Relaxed surfaces of Co3Ni (P63/mmc)

Miller indices refer to the conventional cell with roughly a = 4.9 Å, c = 4.0 Å. A slab's termination, or an adsorbate's site, needn't be the most stable one. Unless it was free, the lattice is the bulk crystal's, which may come from another functional.

A (0001) slab with H2O added as an adsorbate (Co54H2Ni18O, net moment 111.1 μB), relaxed in r2SCAN with the first 36 atoms held:
75
Lattice="0 8.5707 0 -7.4225 4.2854 0 0 0 24.0184" pbc="T T F"
Ni -2.474 1.428 5.736
Ni -4.948 5.714 5.736
Ni 0 5.714 5.736
Co 0 1.43 5.824
Co -6.184 3.57 5.824
Co -3.713 3.57 5.824
Co -1.236 3.57 5.824
Co -2.474 5.716 5.824
Co -6.187 7.856 5.824
Co -3.71 7.856 5.824
Co -1.239 7.856 5.824
Co -4.948 10.001 5.824
Co -1.23 0.71 7.74
Co -2.474 2.866 7.74
Co -6.193 4.995 7.74
Co -3.704 4.995 7.74
Co -1.245 4.995 7.74
Co -4.948 7.151 7.74
Co 0 7.151 7.74
Co -6.178 9.281 7.74
Co -3.719 9.281 7.74
Ni -4.948 2.857 7.771
Ni 0 2.857 7.771
Ni -2.474 7.142 7.771
Ni -2.474 1.428 9.749
Ni -4.948 5.714 9.749
Ni 0 5.714 9.749
Co 0 1.417 9.764
Co -6.195 3.577 9.764
Co -3.701 3.577 9.764
Co -1.247 3.577 9.764
Co -2.474 5.702 9.764
Co -6.175 7.862 9.764
Co -3.721 7.862 9.764
Co -1.227 7.862 9.764
Co -4.948 9.988 9.764
Co -1.222 0.709 11.758
Ni -4.947 2.858 11.768
Co -2.471 2.872 11.759
Ni -0.001 2.857 11.771
Co -6.2 4.995 11.757
Co -3.7 4.993 11.751
Co -1.249 4.989 11.758
Ni -2.474 7.142 11.769
Co -4.951 7.158 11.756
Co 0 7.154 11.75
Co -6.174 9.275 11.757
Co -3.721 9.279 11.751
Ni -4.946 5.713 13.739
Ni -0.001 5.717 13.741
Ni -2.476 9.998 13.746
Co -0.001 1.438 13.796
Co -6.193 3.575 13.774
Co -3.702 3.576 13.78
Co -1.229 3.566 13.802
Co -2.473 5.704 13.779
Co -6.193 7.852 13.794
Co -3.719 7.861 13.776
Co -1.228 7.861 13.777
Co -4.946 9.991 13.774
Co -2.489 2.852 15.691
Co -6.173 4.982 15.677
Co -3.714 5.002 15.692
Co -1.236 5.018 15.688
Co -4.93 7.143 15.682
Co -6.171 9.303 15.678
Co -3.715 9.283 15.693
Co -1.242 9.269 15.687
Co -7.42 11.43 15.694
Ni -4.95 2.857 15.793
Ni -2.475 7.144 15.79
Ni -0.001 2.858 15.943
O -7.351 7.145 18.071
H -6.92 6.312 18.304
H -6.712 7.836 18.294

A (0001) slab with H2O added as an adsorbate (Co54H2Ni18O, net moment 111.1 μB), relaxed in r2SCAN with the first 36 atoms held:
75
Lattice="0 8.5707 0 -7.4225 4.2854 0 0 0 24.0184" pbc="T T F"
Ni -2.474 1.428 5.736
Ni -4.948 5.714 5.736
Ni 0 5.714 5.736
Co 0 1.43 5.824
Co -6.184 3.57 5.824
Co -3.713 3.57 5.824
Co -1.236 3.57 5.824
Co -2.474 5.716 5.824
Co -6.187 7.856 5.824
Co -3.71 7.856 5.824
Co -1.239 7.856 5.824
Co -4.948 10.001 5.824
Co -1.23 0.71 7.74
Co -2.474 2.866 7.74
Co -6.193 4.995 7.74
Co -3.704 4.995 7.74
Co -1.245 4.995 7.74
Co -4.948 7.151 7.74
Co 0 7.151 7.74
Co -6.178 9.281 7.74
Co -3.719 9.281 7.74
Ni -4.948 2.857 7.771
Ni 0 2.857 7.771
Ni -2.474 7.142 7.771
Ni -2.474 1.428 9.749
Ni -4.948 5.714 9.749
Ni 0 5.714 9.749
Co 0 1.417 9.764
Co -6.195 3.577 9.764
Co -3.701 3.577 9.764
Co -1.247 3.577 9.764
Co -2.474 5.702 9.764
Co -6.175 7.862 9.764
Co -3.721 7.862 9.764
Co -1.227 7.862 9.764
Co -4.948 9.988 9.764
Co -2.473 2.871 11.748
Co -6.197 4.991 11.748
Co -1.228 9.278 11.75
Co -3.701 4.994 11.75
Co -1.244 4.996 11.758
Ni -7.419 7.143 11.775
Ni -2.476 7.143 11.766
Co -0.001 7.15 11.758
Co -4.953 7.156 11.755
Co -6.175 9.278 11.757
Co -3.726 9.282 11.755
Ni -4.948 11.424 11.775
Ni -2.475 1.433 13.738
Ni -4.953 5.711 13.738
Co -0.002 1.414 13.771
Co -3.701 3.578 13.771
Co -1.247 3.578 13.775
Co -2.475 5.707 13.777
Co -6.178 7.878 13.802
Co -3.716 7.859 13.768
Co -1.232 7.86 13.777
Ni -7.412 9.992 13.774
Co -4.963 9.981 13.803
Co -6.197 12.146 13.775
Co -2.479 2.853 15.694
Co -6.185 5.005 15.694
Co -3.713 5.004 15.694
Co -1.257 4.994 15.69
Co -4.942 7.124 15.676
Co -0.007 7.161 15.689
Co -3.693 9.287 15.676
Co -1.243 9.283 15.694
Ni -0.015 2.834 15.757
Ni -4.937 2.88 15.758
Ni -2.479 7.144 15.785
Co -6.198 9.291 15.814
O -6.139 9.258 18.005
H -5.293 9.659 18.248
H -6.075 8.327 18.256

A (0001) slab with NH3 added as an adsorbate (Co54H3NNi18, net moment 111.1 μB), relaxed in r2SCAN with the first 36 atoms held:
76
Lattice="0 8.5707 0 -7.4225 4.2854 0 0 0 24.0184" pbc="T T F"
Ni -2.474 1.428 5.736
Ni -4.948 5.714 5.736
Ni 0 5.714 5.736
Co 0 1.43 5.824
Co -6.184 3.57 5.824
Co -3.713 3.57 5.824
Co -1.236 3.57 5.824
Co -2.474 5.716 5.824
Co -6.187 7.856 5.824
Co -3.71 7.856 5.824
Co -1.239 7.856 5.824
Co -4.948 10.001 5.824
Co -1.23 0.71 7.74
Co -2.474 2.866 7.74
Co -6.193 4.995 7.74
Co -3.704 4.995 7.74
Co -1.245 4.995 7.74
Co -4.948 7.151 7.74
Co 0 7.151 7.74
Co -6.178 9.281 7.74
Co -3.719 9.281 7.74
Ni -4.948 2.857 7.771
Ni 0 2.857 7.771
Ni -2.474 7.142 7.771
Ni -2.474 1.428 9.749
Ni -4.948 5.714 9.749
Ni 0 5.714 9.749
Co 0 1.417 9.764
Co -6.195 3.577 9.764
Co -3.701 3.577 9.764
Co -1.247 3.577 9.764
Co -2.474 5.702 9.764
Co -6.175 7.862 9.764
Co -3.721 7.862 9.764
Co -1.227 7.862 9.764
Co -4.948 9.988 9.764
Co -1.221 0.709 11.757
Ni -4.948 2.857 11.768
Co -2.471 2.873 11.757
Ni 0 2.857 11.768
Co -6.201 4.995 11.757
Co -3.701 4.994 11.75
Co -1.249 4.989 11.757
Ni -2.474 7.142 11.768
Co -4.952 7.158 11.757
Co 0 7.154 11.75
Co -6.173 9.274 11.757
Co -3.722 9.279 11.75
Ni -4.946 5.713 13.74
Ni 0 5.716 13.74
Ni -2.476 9.998 13.74
Co 0 1.443 13.797
Co -6.194 3.576 13.775
Co -3.703 3.576 13.775
Co -1.225 3.564 13.797
Co -2.474 5.705 13.775
Co -6.198 7.849 13.797
Co -3.719 7.861 13.775
Co -1.229 7.861 13.775
Co -4.948 9.99 13.775
Co -2.492 2.855 15.68
Co -6.175 4.985 15.68
Co -3.709 4.998 15.69
Co -1.244 5.015 15.68
Co -4.931 7.141 15.68
Co 0 7.145 15.69
Co -6.178 9.301 15.68
Co -3.713 9.284 15.69
Co -1.247 9.271 15.68
Ni -4.948 2.857 15.794
Ni -2.474 7.142 15.794
Ni 0 2.857 16.005
N 0 2.857 18.033
H 0 1.909 18.394
H -0.821 3.331 18.394
H -6.601 7.616 18.394

A (0001) slab with NH3 added as an adsorbate (Co54H3NNi18, net moment 111 μB), relaxed in r2SCAN with the first 36 atoms held:
76
Lattice="0 8.5707 0 -7.4225 4.2854 0 0 0 24.0184" pbc="T T F"
Ni -2.474 1.428 5.736
Ni -4.948 5.714 5.736
Ni 0 5.714 5.736
Co 0 1.43 5.824
Co -6.184 3.57 5.824
Co -3.713 3.57 5.824
Co -1.236 3.57 5.824
Co -2.474 5.716 5.824
Co -6.187 7.856 5.824
Co -3.71 7.856 5.824
Co -1.239 7.856 5.824
Co -4.948 10.001 5.824
Co -1.23 0.71 7.74
Co -2.474 2.866 7.74
Co -6.193 4.995 7.74
Co -3.704 4.995 7.74
Co -1.245 4.995 7.74
Co -4.948 7.151 7.74
Co 0 7.151 7.74
Co -6.178 9.281 7.74
Co -3.719 9.281 7.74
Ni -4.948 2.857 7.771
Ni 0 2.857 7.771
Ni -2.474 7.142 7.771
Ni -2.474 1.428 9.749
Ni -4.948 5.714 9.749
Ni 0 5.714 9.749
Co 0 1.417 9.764
Co -6.195 3.577 9.764
Co -3.701 3.577 9.764
Co -1.247 3.577 9.764
Co -2.474 5.702 9.764
Co -6.175 7.862 9.764
Co -3.721 7.862 9.764
Co -1.227 7.862 9.764
Co -4.948 9.988 9.764
Co -3.722 9.276 11.748
Co -7.42 11.442 11.748
Co -1.227 0.708 11.751
Ni -4.943 2.858 11.774
Co -2.479 2.871 11.756
Ni -0.002 2.858 11.765
Co -6.191 4.997 11.758
Co -3.7 4.993 11.757
Co -1.251 4.997 11.756
Co -4.949 7.149 11.758
Ni -2.473 7.137 11.774
Co -6.175 9.279 11.751
Ni 0 5.719 13.737
Ni -2.479 9.996 13.737
Co -0.001 1.423 13.774
Co -6.194 3.578 13.771
Co -3.701 3.596 13.807
Co -1.24 3.573 13.771
Ni -4.931 5.704 13.777
Co -2.49 5.692 13.807
Co -6.181 7.86 13.774
Co -3.722 7.861 13.771
Co -1.226 7.863 13.77
Co -4.949 9.986 13.77
Co -1.237 0.72 15.695
Co -2.466 2.841 15.676
Co -6.21 4.996 15.683
Co -1.219 5.001 15.676
Co -0.006 7.141 15.693
Co -4.958 7.165 15.683
Co -6.19 9.282 15.695
Co -3.713 9.291 15.693
Ni -7.422 7.142 15.792
Ni -2.466 7.17 15.753
Ni -4.968 11.407 15.753
Co -3.725 5.007 15.86
N -3.669 4.975 17.965
H -3.666 4.024 18.319
H -4.486 5.447 18.337
H -2.844 5.448 18.319
